Relaxed structures from a DFT study of MoO2Cl2 adsorbed on Si(100)-(2×1), with one F on each dimer atom

They can include metastable forms and reference structures, such as a clean host or a free molecule. Learned potentials proposed many of the starting structures, and made any amorphous part.

A slab (Cl2F8H16MoO2Si56), relaxed in r2SCAN+rVV10 with the first 32 atoms held:
85
Lattice="10.8715 0 0 0 10.8715 0 0 0 31" pbc="T T F"
H 0.805 0.805 5.004
H 6.24 0.804 5
H 1.912 1.912 5.004
H 7.35 1.914 5
H 3.523 3.523 5.004
H 8.957 3.522 5
H 4.63 4.63 5.004
H 10.068 4.632 5
H 0.804 6.24 5
H 6.241 6.241 5.004
H 7.348 7.348 5.004
H 1.914 7.35 5
H 3.522 8.957 5
H 8.959 8.959 5.004
H 4.632 10.068 5
H 10.066 10.066 5.004
Si 0 0 5.927
Si 5.436 0 5.927
Si 2.718 2.718 5.927
Si 8.154 2.718 5.927
Si 0 5.436 5.927
Si 5.436 5.436 5.927
Si 2.718 8.154 5.927
Si 8.154 8.154 5.927
Si 4.077 1.359 7.286
Si 9.513 1.359 7.286
Si 1.359 4.077 7.286
Si 6.795 4.077 7.286
Si 4.077 6.795 7.286
Si 9.513 6.795 7.286
Si 1.359 9.513 7.286
Si 6.795 9.513 7.286
Si 8.142 0.015 8.646
Si 5.458 2.694 8.641
Si 10.864 2.731 8.642
Si 8.162 5.423 8.638
Si 2.694 5.463 8.643
Si 0.02 8.135 8.65
Si 5.417 8.162 8.638
Si 2.728 10.869 8.644
Si 4.077 4.079 9.917
Si 6.782 6.786 9.95
Si 9.52 9.514 9.948
Si 1.367 1.375 9.968
Si 9.515 4.08 10.032
Si 4.066 9.505 10.032
Si 6.799 1.355 10.065
Si 1.362 6.799 10.082
Si 2.739 2.762 11.289
Si 5.423 5.402 11.275
Si 8.144 8.151 11.266
Si 0.017 10.865 11.291
Si 8.184 2.721 11.427
Si 10.849 5.429 11.442
Si 5.429 10.836 11.416
Si 2.727 8.177 11.46
Si 9.565 1.309 12.73
Si 4.01 1.358 12.675
Si 1.377 4.029 12.739
Si 6.793 4.134 12.704
Si 4.164 6.763 12.707
Si 9.455 6.851 12.727
Si 6.843 9.464 12.731
Si 1.302 9.55 12.786
Si 2.212 0.516 13.944
Si 0.487 2.216 13.949
Si 7.665 5.942 13.946
Si 5.95 7.658 13.945
Si 8.649 10.376 13.923
Si 5.415 2.714 13.951
Si 2.567 5.628 13.989
Si 10.334 8.649 13.95
O 1.517 6.843 14.476
F 6.34 1.79 14.862
F 4.504 3.583 14.935
F 8.045 5.532 15.446
F 5.52 8.028 15.444
F 8.307 10.714 15.448
F 2.659 0.237 15.456
F 0.11 2.594 15.457
F 10.466 8.354 15.523
Mo 2.026 6.346 16.3
O 0.709 5.456 16.78
Cl 2.327 8.47 17.01
Cl 3.8 5.354 17.273

A slab (Cl2F8H16MoO2Si56), relaxed in r2SCAN+rVV10 with the first 32 atoms held:
85
Lattice="10.8715 0 0 0 10.8715 0 0 0 31" pbc="T T F"
H 0.805 0.805 5.004
H 6.24 0.804 5
H 1.912 1.912 5.004
H 7.35 1.914 5
H 3.523 3.523 5.004
H 8.957 3.522 5
H 4.63 4.63 5.004
H 10.068 4.632 5
H 0.804 6.24 5
H 6.241 6.241 5.004
H 7.348 7.348 5.004
H 1.914 7.35 5
H 3.522 8.957 5
H 8.959 8.959 5.004
H 4.632 10.068 5
H 10.066 10.066 5.004
Si 0 0 5.927
Si 5.436 0 5.927
Si 2.718 2.718 5.927
Si 8.154 2.718 5.927
Si 0 5.436 5.927
Si 5.436 5.436 5.927
Si 2.718 8.154 5.927
Si 8.154 8.154 5.927
Si 4.077 1.359 7.286
Si 9.513 1.359 7.286
Si 1.359 4.077 7.286
Si 6.795 4.077 7.286
Si 4.077 6.795 7.286
Si 9.513 6.795 7.286
Si 1.359 9.513 7.286
Si 6.795 9.513 7.286
Si 8.133 0.02 8.644
Si 10.852 2.736 8.638
Si 8.169 5.425 8.64
Si 2.7 5.452 8.643
Si 0.022 8.132 8.644
Si 5.42 8.174 8.638
Si 2.73 10.857 8.641
Si 5.46 2.694 8.651
Si 1.35 1.36 9.937
Si 4.076 4.076 9.936
Si 6.796 6.806 9.938
Si 9.512 9.51 9.929
Si 9.508 4.077 10.049
Si 4.08 9.518 10.049
Si 6.801 1.351 10.083
Si 1.362 6.792 10.07
Si 2.713 2.714 11.264
Si 5.437 5.442 11.259
Si 8.165 8.16 11.273
Si 10.864 10.861 11.264
Si 10.869 5.419 11.446
Si 2.74 8.154 11.443
Si 8.173 2.725 11.455
Si 5.431 10.849 11.461
Si 9.607 1.325 12.726
Si 4.034 1.418 12.723
Si 1.415 4.026 12.734
Si 6.733 4.123 12.713
Si 4.135 6.74 12.735
Si 9.436 6.811 12.71
Si 6.832 9.416 12.738
Si 1.343 9.588 12.695
Si 2.243 0.508 13.933
Si 0.531 2.218 13.948
Si 4.929 3.228 13.929
Si 3.22 4.937 13.929
Si 7.646 5.897 13.944
Si 10.629 8.404 13.941
Si 8.138 0.022 14.021
Si 5.939 7.62 13.964
F 6.97 1.21 14.063
O 9.572 9.479 14.687
F 0.551 7.627 15.105
F 2.633 0.089 15.431
F 2.839 5.316 15.439
F 8.068 5.438 15.418
F 0.116 2.565 15.459
F 5.263 2.896 15.46
F 5.557 8.043 15.463
Cl 7.995 0.062 16.268
Mo 9.481 9.211 16.706
O 8.575 7.855 16.987
Cl 0.465 9.838 17.834

A slab (F8H16Si56), relaxed in r2SCAN+rVV10 with the first 32 atoms held:
80
Lattice="10.8715 0 0 0 10.8715 0 0 0 27" pbc="T T F"
H 0.805 0.805 5.004
H 6.24 0.804 5
H 1.912 1.912 5.004
H 7.35 1.914 5
H 3.523 3.523 5.004
H 8.957 3.522 5
H 4.63 4.63 5.004
H 10.068 4.632 5
H 0.804 6.24 5
H 6.241 6.241 5.004
H 7.348 7.348 5.004
H 1.914 7.35 5
H 3.522 8.957 5
H 8.959 8.959 5.004
H 4.632 10.068 5
H 10.066 10.066 5.004
Si 0 0 5.927
Si 5.436 0 5.927
Si 2.718 2.718 5.927
Si 8.154 2.718 5.927
Si 0 5.436 5.927
Si 5.436 5.436 5.927
Si 2.718 8.154 5.927
Si 8.154 8.154 5.927
Si 4.077 1.359 7.286
Si 9.513 1.359 7.286
Si 1.359 4.077 7.286
Si 6.795 4.077 7.286
Si 4.077 6.795 7.286
Si 9.513 6.795 7.286
Si 1.359 9.513 7.286
Si 6.795 9.513 7.286
Si 8.136 0.019 8.642
Si 5.459 2.695 8.636
Si 10.86 2.734 8.643
Si 8.167 5.421 8.646
Si 2.695 5.459 8.642
Si 0.018 8.136 8.643
Si 5.42 8.166 8.643
Si 2.733 10.858 8.647
Si 4.08 4.073 9.912
Si 9.511 9.514 9.934
Si 1.369 1.373 9.951
Si 6.781 6.785 9.951
Si 6.795 1.359 10.064
Si 9.52 4.079 10.056
Si 1.355 6.799 10.071
Si 4.075 9.505 10.056
Si 10.87 0.007 11.262
Si 2.731 2.755 11.272
Si 5.398 5.423 11.272
Si 8.147 8.156 11.262
Si 8.17 2.717 11.441
Si 5.437 10.856 11.441
Si 0 5.433 11.459
Si 2.721 8.153 11.459
Si 9.573 1.315 12.733
Si 4 1.378 12.698
Si 1.474 4.083 12.748
Si 6.775 4.153 12.698
Si 4.071 6.679 12.748
Si 9.457 6.854 12.728
Si 6.839 9.453 12.733
Si 1.299 9.569 12.728
Si 2.189 0.513 13.931
Si 0.507 2.265 13.916
Si 7.64 5.965 13.931
Si 5.888 7.646 13.916
Si 10.36 8.665 13.929
Si 8.647 10.378 13.932
Si 5.27 2.883 13.96
Si 2.557 5.597 14.253
F 4.24 3.913 14.714
F 6.015 2.137 15.147
F 2.59 0.147 15.439
F 0.122 2.635 15.429
F 8.006 5.564 15.439
F 5.518 8.032 15.428
F 10.74 8.285 15.439
F 8.276 10.749 15.444
